Relaxed crystal structures

RbTa(PO4)2 (C2/m), relaxed in r2SCAN+rVV10:
{"group": "C2/m", "cell": {"a": 8.516, "b": 5.239, "c": 8.243, "beta": 94.29}, "sites": [["Rb", "2a", 0, 0, 0], ["Ta", "2c", 0, 0, 0.5], ["P", "4i", 0.3633, 0, 0.7055], ["O", "4i", 0.2212, 0, 0.5746], ["O", "4i", 0.3191, 0, 0.8751], ["O", "8j", 0.0366, 0.2632, 0.3361]]}

TaBO4 (I41/amd), relaxed in r2SCAN+rVV10:
{"group": "I4_1/amd", "origin": 2, "cell": {"a": 6.207, "c": 5.479}, "sites": [["Ta", "4a", 0, 0.75, 0.125], ["B", "4b", 0, 0.25, 0.375], ["O", "16h", 0, 0.0712, 0.2]]}

KTa(PO4)2 (C2/m), relaxed in r2SCAN+rVV10:
{"group": "C2/m", "cell": {"a": 8.43, "b": 5.24, "c": 7.865, "beta": 94.07}, "sites": [["K", "2a", 0, 0, 0], ["Ta", "2c", 0, 0, 0.5], ["P", "4i", 0.3639, 0, 0.7151], ["O", "4i", 0.2239, 0, 0.5742], ["O", "4i", 0.3149, 0, 0.8912], ["O", "8j", 0.034, 0.2628, 0.3265]]}

AlTaO4 (P3121), relaxed in r2SCAN+rVV10:
{"group": "P3_121", "cell": {"a": 5.399, "c": 11.834}, "sites": [["Al", "3a", 0.4562, 0, "1/3"], ["Ta", "3b", 0.4553, 0, "5/6"], ["O", "6c", 0.4139, 0.2799, 0.3845], ["O", "6c", 0.4122, 0.2939, 0.8899]]}

TaB2PO8 (R3), relaxed in r2SCAN+rVV10:
{"group": "R3", "cell": {"a": 11.645, "c": 14.016}, "sites": [["Ta", "9b", -0.005, 0.2548, 0.25], ["P", "9b", 0.3411, 0.4291, 0.4044], ["B", "9b", 0.2622, 0.2711, 0.2349], ["B", "9b", 0.1073, 0.4301, 0.4214], ["O", "9b", 0.8729, 0.0774, 0.2372], ["O", "9b", 0.9187, 0.3409, 0.1901], ["O", "9b", 0.0216, 0.301, 0.3768], ["O", "9b", 0.1615, 0.3007, 0.2042], ["O", "9b", 0.3307, 0.3774, 0.5063], ["O", "9b", 0.4811, 0.5426, 0.3819], ["O", "9b", 0.308, 0.3166, 0.3343], ["O", "9b", 0.2462, 0.4841, 0.3947]]}

TaB2PO8 (R3), relaxed in r2SCAN:
{"group": "R3", "cell": {"a": 11.736, "c": 14.134}, "sites": [["Ta", "9b", -0.0051, 0.2549, 0.25], ["P", "9b", 0.3409, 0.4293, 0.4045], ["B", "9b", 0.2625, 0.2715, 0.2347], ["B", "9b", 0.1074, 0.43, 0.4215], ["O", "9b", 0.8706, 0.0796, 0.2391], ["O", "9b", 0.9223, 0.3422, 0.1889], ["O", "9b", 0.0224, 0.3038, 0.375], ["O", "9b", 0.1591, 0.2963, 0.205], ["O", "9b", 0.3304, 0.3742, 0.5044], ["O", "9b", 0.4794, 0.5436, 0.3838], ["O", "9b", 0.3101, 0.3209, 0.3323], ["O", "9b", 0.2456, 0.4827, 0.3966]]}

Al2TaO4(PO4) (P2221), relaxed in r2SCAN+rVV10:
{"group": "P222_1", "cell": {"a": 7.347, "b": 7.471, "c": 7.124}, "sites": [["Ta", "2a", 0.3182, 0, 0], ["P", "2b", 0.81, 0.5, 0], ["Al", "2c", 0, 0.217, 0.25], ["Al", "2d", 0.5, 0.6606, 0.25], ["O", "4e", 0.1775, 0.0726, 0.1971], ["O", "4e", 0.4528, 0.1987, 0.9369], ["O", "4e", 0.6906, 0.5392, 0.1726], ["O", "4e", 0.9334, 0.658, 0.9478]]}

Al2TaO4(PO4) (I-4), relaxed in r2SCAN+rVV10:
{"group": "I-4", "cell": {"a": 7.565, "c": 15.624}, "sites": [["Ta", "2a", 0, 0, 0], ["Ta", "2c", 0, 0.5, 0.25], ["P", "2b", 0, 0, 0.5], ["P", "2d", 0, 0.5, 0.75], ["Al", "8g", 0.2869, 0.2634, 0.1249], ["O", "8g", 0.1224, 0.1569, 0.0671], ["O", "8g", 0.189, 0.434, 0.183], ["O", "8g", 0.4507, 0.3418, 0.056], ["O", "8g", 0.378, 0.1102, 0.1941]]}

RbTaWO6 (Imma), relaxed in r2SCAN+rVV10:
{"group": "Imma", "cell": {"a": 7.273, "b": 7.324, "c": 10.344}, "sites": [["Rb", "4e", 0, 0.25, 0.6336], ["Ta", "4a", 0, 0, 0], ["W", "4c", 0.25, 0.25, 0.25], ["O", "4e", 0, 0.25, 0.934], ["O", "4e", 0, 0.25, 0.3085], ["O", "16j", 0.1912, 0.0667, 0.1274]]}
